Relaxed crystal structures

SnGeO (R-3m), relaxed in r2SCAN+rVV10:
{"group": "R-3m", "cell": {"a": 3.892, "c": 30.585}, "sites": [["Sn", "6c", 0, 0, 0.2114], ["Ge", "6c", 0, 0, 0.3207], ["O", "6c", 0, 0, 0.1409]]}

SnGeO (Cmcm), relaxed in r2SCAN+rVV10:
{"group": "Cmcm", "cell": {"a": 4.131, "b": 14.588, "c": 3.724}, "sites": [["Ge", "4c", 0, 0.0509, 0.25], ["Sn", "4c", 0.5, 0.1652, 0.25], ["O", "4c", 0, 0.2699, 0.25]]}

SnGeO (P63mc), relaxed in r2SCAN+rVV10:
{"group": "P6_3mc", "cell": {"a": 4.5, "c": 8.839}, "sites": [["Sn", "2b", "1/3", "2/3", 0], ["Ge", "2b", "1/3", "2/3", 0.4228], ["O", "2b", "1/3", "2/3", 0.2237]]}

SnGeO (Cmcm), relaxed in r2SCAN+rVV10:
{"group": "Cmcm", "cell": {"a": 3.865, "b": 197.066, "c": 3.857}, "sites": [["Ge", "4c", 0, 0.0037, 0.25], ["Ge", "4c", 0.5, 0.011, 0.25], ["Ge", "4c", 0.5, 0.0184, 0.75], ["Ge", "4c", 0, 0.0257, 0.75], ["Ge", "4c", 0, 0.0331, 0.25], ["Ge", "4c", 0.5, 0.0404, 0.25], ["Ge", "4c", 0.5, 0.0478, 0.75], ["Ge", "4c", 0, 0.0551, 0.75], ["Ge", "4c", 0, 0.0625, 0.25], ["Ge", "4c", 0.5, 0.0699, 0.25], ["Ge", "4c", 0.5, 0.0772, 0.75], ["Ge", "4c", 0, 0.0847, 0.75], ["Ge", "4c", 0, 0.0921, 0.25], ["Sn", "4c", 0.5, 0.1014, 0.25], ["O", "4c", 0.5, 0.1063, 0.75], ["O", "4c", 0, 0.1078, 0.25], ["Sn", "4c", 0, 0.1131, 0.75], ["Sn", "4c", 0.5, 0.1252, 0.25], ["O", "4c", 0.5, 0.1309, 0.75], ["O", "4c", 0, 0.1308, 0.25], ["Sn", "4c", 0, 0.1366, 0.75], ["Sn", "4c", 0.5, 0.149, 0.25], ["O", "4c", 0.5, 0.1546, 0.75], ["O", "4c", 0, 0.1546, 0.25], ["Sn", "4c", 0, 0.1604, 0.75], ["Sn", "4c", 0.5, 0.1728, 0.25], ["O", "4c", 0.5, 0.1785, 0.75], ["O", "4c", 0, 0.1784, 0.25], ["Sn", "4c", 0, 0.1842, 0.75], ["Sn", "4c", 0.5, 0.1966, 0.25], ["O", "4c", 0.5, 0.2023, 0.75], ["O", "4c", 0, 0.2023, 0.25], ["Sn", "4c", 0, 0.208, 0.75], ["Sn", "4c", 0.5, 0.2205, 0.25], ["O", "4c", 0.5, 0.2262, 0.75], ["O", "4c", 0, 0.2261, 0.25], ["Sn", "4c", 0, 0.2318, 0.75], ["Sn", "4c", 0.5, 0.2443, 0.25], ["O", "4c", 0, 0.25, 0.25]]}

SnGeO (Ama2), relaxed in r2SCAN+rVV10:
{"group": "Ama2", "cell": {"a": 3.726, "b": 14.48, "c": 4.185}, "sites": [["Sn", "4b", 0.25, 0.166, 0], ["Ge", "4b", 0.25, 0.0514, 0.4981], ["O", "4b", 0.25, 0.2749, 0.3724]]}

SnGeO (C2/m), relaxed in r2SCAN+rVV10:
{"group": "C2/m", "cell": {"a": 93.556, "b": 3.829, "c": 7.68, "beta": 94.76}, "sites": [["Ge", "4i", 0.0081, 0, 0.1289], ["Ge", "4i", 0.0074, 0, 0.6366], ["Ge", "4i", 0.0238, 0.5, 0.1432], ["Ge", "4i", 0.0233, 0.5, 0.6542], ["Ge", "4i", 0.0382, 0.5, 0.4151], ["Ge", "4i", 0.04, 0.5, 0.9137], ["Ge", "4i", 0.0536, 0, 0.4305], ["Ge", "4i", 0.0561, 0, 0.9307], ["Ge", "4i", 0.0704, 0, 0.2086], ["Ge", "4i", 0.0706, 0, 0.6838], ["Ge", "4i", 0.0861, 0.5, 0.292], ["Ge", "4i", 0.0862, 0.5, 0.6298], ["Sn", "4i", 0.1106, 0, 0.2389], ["Sn", "4i", 0.1107, 0, 0.7296], ["O", "4i", 0.122, 0, -0.0042], ["O", "4i", 0.1229, 0, 0.4964], ["O", "4i", 0.1237, 0.5, 0.2482], ["O", "4i", 0.1238, 0.5, 0.7465], ["Sn", "4i", 0.135, 0.5, 0.009], ["Sn", "4i", 0.1355, 0.5, 0.509], ["Sn", "4i", 0.1618, 0, 0.2856], ["Sn", "4i", 0.1618, 0, 0.786], ["O", "4i", 0.1739, 0, 0.0481], ["O", "4i", 0.1739, 0, 0.5481], ["O", "4i", 0.1739, 0.5, 0.298], ["O", "4i", 0.1739, 0.5, 0.7982], ["Sn", "4i", 0.1861, 0.5, 0.0604], ["Sn", "4i", 0.1861, 0.5, 0.5603], ["Sn", "4i", 0.2125, 0, 0.3371], ["Sn", "4i", 0.2125, 0, 0.8371], ["O", "4i", 0.2246, 0, 0.0993], ["O", "4i", 0.2246, 0, 0.5993], ["O", "4i", 0.2247, 0.5, 0.3494], ["O", "4i", 0.2247, 0.5, 0.8494], ["Sn", "4i", 0.2368, 0.5, 0.1116], ["Sn", "4i", 0.2368, 0.5, 0.6116]]}

SnGeO (Ama2), relaxed in r2SCAN+rVV10:
{"group": "Ama2", "cell": {"a": 3.856, "b": 196.99, "c": 3.875}, "sites": [["Ge", "4b", 0.25, 0.0037, -0.0652], ["Ge", "4b", 0.25, 0.011, 0.4348], ["Ge", "4b", 0.75, 0.0184, 0.4348], ["Ge", "4b", 0.75, 0.0257, -0.0652], ["Ge", "4b", 0.25, 0.0331, -0.065], ["Ge", "4b", 0.25, 0.0404, 0.435], ["Ge", "4b", 0.75, 0.0478, 0.4352], ["Ge", "4b", 0.75, 0.0551, -0.0648], ["Ge", "4b", 0.25, 0.0625, -0.063], ["Ge", "4b", 0.25, 0.0698, 0.4369], ["Ge", "4b", 0.75, 0.0772, 0.4329], ["Ge", "4b", 0.75, 0.0846, -0.0671], ["Ge", "4b", 0.25, 0.0919, 0], ["Sn", "4b", 0.25, 0.1012, 0.5114], ["O", "4b", 0.75, 0.1062, 0.5489], ["O", "4b", 0.25, 0.1078, 0.0733], ["Sn", "4b", 0.75, 0.1129, 0.0529], ["Sn", "4b", 0.25, 0.1253, 0.5511], ["O", "4b", 0.75, 0.131, 0.551], ["O", "4b", 0.25, 0.1309, 0.0506], ["Sn", "4b", 0.75, 0.1367, 0.0509], ["Sn", "4b", 0.25, 0.149, 0.5514], ["O", "4b", 0.75, 0.1547, 0.5515], ["O", "4b", 0.25, 0.1547, 0.0514], ["Sn", "4b", 0.75, 0.1604, 0.0515], ["Sn", "4b", 0.25, 0.1728, 0.5517], ["O", "4b", 0.75, 0.1785, 0.5517], ["O", "4b", 0.25, 0.1785, 0.0517], ["Sn", "4b", 0.75, 0.1842, 0.0517], ["Sn", "4b", 0.25, 0.1966, 0.5517], ["O", "4b", 0.75, 0.2023, 0.5518], ["O", "4b", 0.25, 0.2023, 0.0517], ["Sn", "4b", 0.75, 0.208, 0.0518], ["Sn", "4b", 0.25, 0.2205, 0.5518], ["O", "4b", 0.75, 0.2262, 0.5518], ["O", "4b", 0.25, 0.2261, 0.0518], ["Sn", "4b", 0.75, 0.2319, 0.0518], ["Sn", "4b", 0.25, 0.2443, 0.5518], ["O", "4b", 0.25, 0.25, 0.0518]]}

SnGeO (P21/m), relaxed in r2SCAN+rVV10:
{"group": "P2_1/m", "cell": {"a": 3.873, "b": 3.857, "c": 98.504, "beta": 90.63}, "sites": [["Sn", "2e", 0.1291, 0.25, 0.2024], ["Sn", "2e", 0.181, 0.25, 0.2505], ["Sn", "2e", 0.1943, 0.25, 0.298], ["Sn", "2e", 0.2075, 0.25, 0.3456], ["Sn", "2e", 0.2206, 0.25, 0.3933], ["Sn", "2e", 0.2337, 0.25, 0.4409], ["Sn", "2e", 0.2468, 0.25, 0.4886], ["Sn", "2e", 0.2599, 0.25, 0.5363], ["Sn", "2e", 0.273, 0.25, 0.584], ["Sn", "2e", 0.2862, 0.25, 0.6316], ["Sn", "2e", 0.2994, 0.25, 0.6792], ["Sn", "2e", 0.3128, 0.25, 0.7267], ["Sn", "2e", 0.3241, 0.25, 0.7742], ["Ge", "2e", 0.0062, 0.25, 0.022], ["Ge", "2e", 0.0229, 0.25, 0.0808], ["Ge", "2e", 0.041, 0.25, 0.1397], ["Ge", "2e", 0.4543, 0.25, 0.8308], ["Ge", "2e", 0.4687, 0.25, 0.8898], ["Ge", "2e", 0.4855, 0.25, 0.9486], ["Ge", "2e", 0.5021, 0.25, 0.0074], ["Ge", "2e", 0.5188, 0.25, 0.0662], ["Ge", "2e", 0.5369, 0.25, 0.125], ["Ge", "2e", 0.6128, 0.25, 0.1838], ["Ge", "2e", 0.9583, 0.25, 0.8456], ["Ge", "2e", 0.9728, 0.25, 0.9044], ["Ge", "2e", 0.9896, 0.25, 0.9632], ["O", "2e", 0.6837, 0.25, 0.2617], ["O", "2e", 0.6924, 0.25, 0.2156], ["O", "2e", 0.6974, 0.25, 0.3093], ["O", "2e", 0.7106, 0.25, 0.3569], ["O", "2e", 0.7238, 0.25, 0.4046], ["O", "2e", 0.7369, 0.25, 0.4523], ["O", "2e", 0.75, 0.25, 0.5], ["O", "2e", 0.7631, 0.25, 0.5476], ["O", "2e", 0.7762, 0.25, 0.5953], ["O", "2e", 0.7894, 0.25, 0.643], ["O", "2e", 0.8026, 0.25, 0.6906], ["O", "2e", 0.8159, 0.25, 0.7381], ["O", "2e", 0.8317, 0.25, 0.7876]]}

SnGeO (C2/m), relaxed in r2SCAN+rVV10:
{"group": "I2/m", "cell": {"a": 199.465, "b": 3.828, "c": 3.861, "beta": 90.91}, "sites": [["Ge", "4i", 0.0036, 0, 0.253], ["Ge", "4i", 0.011, 0.5, 0.2591], ["Ge", "4i", 0.0182, 0.5, 0.7651], ["Ge", "4i", 0.0255, 0, 0.7712], ["Ge", "4i", 0.0328, 0, 0.2771], ["Ge", "4i", 0.0401, 0.5, 0.283], ["Ge", "4i", 0.0474, 0.5, 0.789], ["Ge", "4i", 0.0547, 0, 0.7968], ["Ge", "4i", 0.0619, 0, 0.3031], ["Ge", "4i", 0.0693, 0.5, 0.2912], ["Ge", "4i", 0.0768, 0.5, 0.7958], ["Ge", "4i", 0.0859, 0, 0.6712], ["Ge", "4i", 0.0885, 0.5, 0.1467], ["Sn", "4i", 0.1027, 0.5, 0.3811], ["O", "4i", 0.1083, 0.5, -0.1149], ["O", "4i", 0.1083, 0, 0.3851], ["Sn", "4i", 0.1141, 0, -0.11], ["Sn", "4i", 0.1263, 0.5, 0.4009], ["O", "4i", 0.1319, 0.5, -0.0945], ["O", "4i", 0.1319, 0, 0.4055], ["Sn", "4i", 0.1376, 0, -0.0898], ["Sn", "4i", 0.1498, 0.5, 0.4201], ["O", "4i", 0.1554, 0.5, -0.0753], ["O", "4i", 0.1555, 0, 0.4248], ["Sn", "4i", 0.1612, 0, -0.0706], ["Sn", "4i", 0.1734, 0.5, 0.4391], ["O", "4i", 0.179, 0.5, -0.0563], ["O", "4i", 0.1791, 0, 0.4438], ["Sn", "4i", 0.1847, 0, -0.0516], ["Sn", "4i", 0.197, 0.5, 0.458], ["O", "4i", 0.2027, 0.5, -0.0374], ["O", "4i", 0.2027, 0, 0.4626], ["Sn", "4i", 0.2084, 0, -0.0328], ["Sn", "4i", 0.2207, 0.5, 0.4768], ["O", "4i", 0.2263, 0.5, -0.0186], ["O", "4i", 0.2264, 0, 0.4814], ["Sn", "4i", 0.232, 0, -0.014], ["Sn", "4i", 0.2443, 0.5, 0.4954], ["O", "4i", 0.25, 0, 0.5]]}

SnGeO (P-1), relaxed in r2SCAN+rVV10:
{"group": "P-1", "cell": {"a": 4.357, "b": 5.749, "c": 37.279, "alpha": 91.06, "beta": 90.21, "gamma": 90.48}, "sites": [["Sn", "2i", 0.0042, 0.2031, 0.1365], ["Sn", "2i", 0.0024, 0.3662, 0.5309], ["Sn", "2i", 0.0065, 0.4504, 0.7634], ["Sn", "2i", 0.0058, 0.5102, 0.0629], ["Sn", "2i", 0.0052, 0.6576, 0.6948], ["Sn", "2i", 0.4706, 0.2862, 0.8638], ["Sn", "2i", 0.4993, 0.7249, 0.8022], ["Sn", "2i", 0.5004, 0.1229, 0.7554], ["Ge", "2i", 0.002, 0.6471, 0.5873], ["Ge", "2i", 0.0045, 0.3803, 0.6376], ["Ge", "2i", 0.4926, 0.0804, 0.3095], ["Ge", "2i", 0.4909, 0.99, 0.9326], ["Ge", "2i", 0.4963, 0.8465, 0.3639], ["Ge", "2i", 0.4973, 0.1255, 0.4155], ["Ge", "2i", 0.4984, 0.7496, 1], ["Ge", "2i", 0.4994, 0.8935, 0.4708], ["O", "2i", 0.1946, 0.4973, 0.1144], ["O", "2i", 0.2352, 0.7589, 0.9122], ["O", "2i", 0.2639, 0.2391, 0.9135], ["O", "2i", 0.2642, 0.4961, 0.9822], ["O", "2i", 0.2681, 0.7702, 0.0424], ["O", "2i", 0.2815, 0.2457, 0.0437], ["O", "2i", 0.2865, 0.9968, 0.9772], ["O", "2i", 0.2983, 0.9855, 0.1102]]}
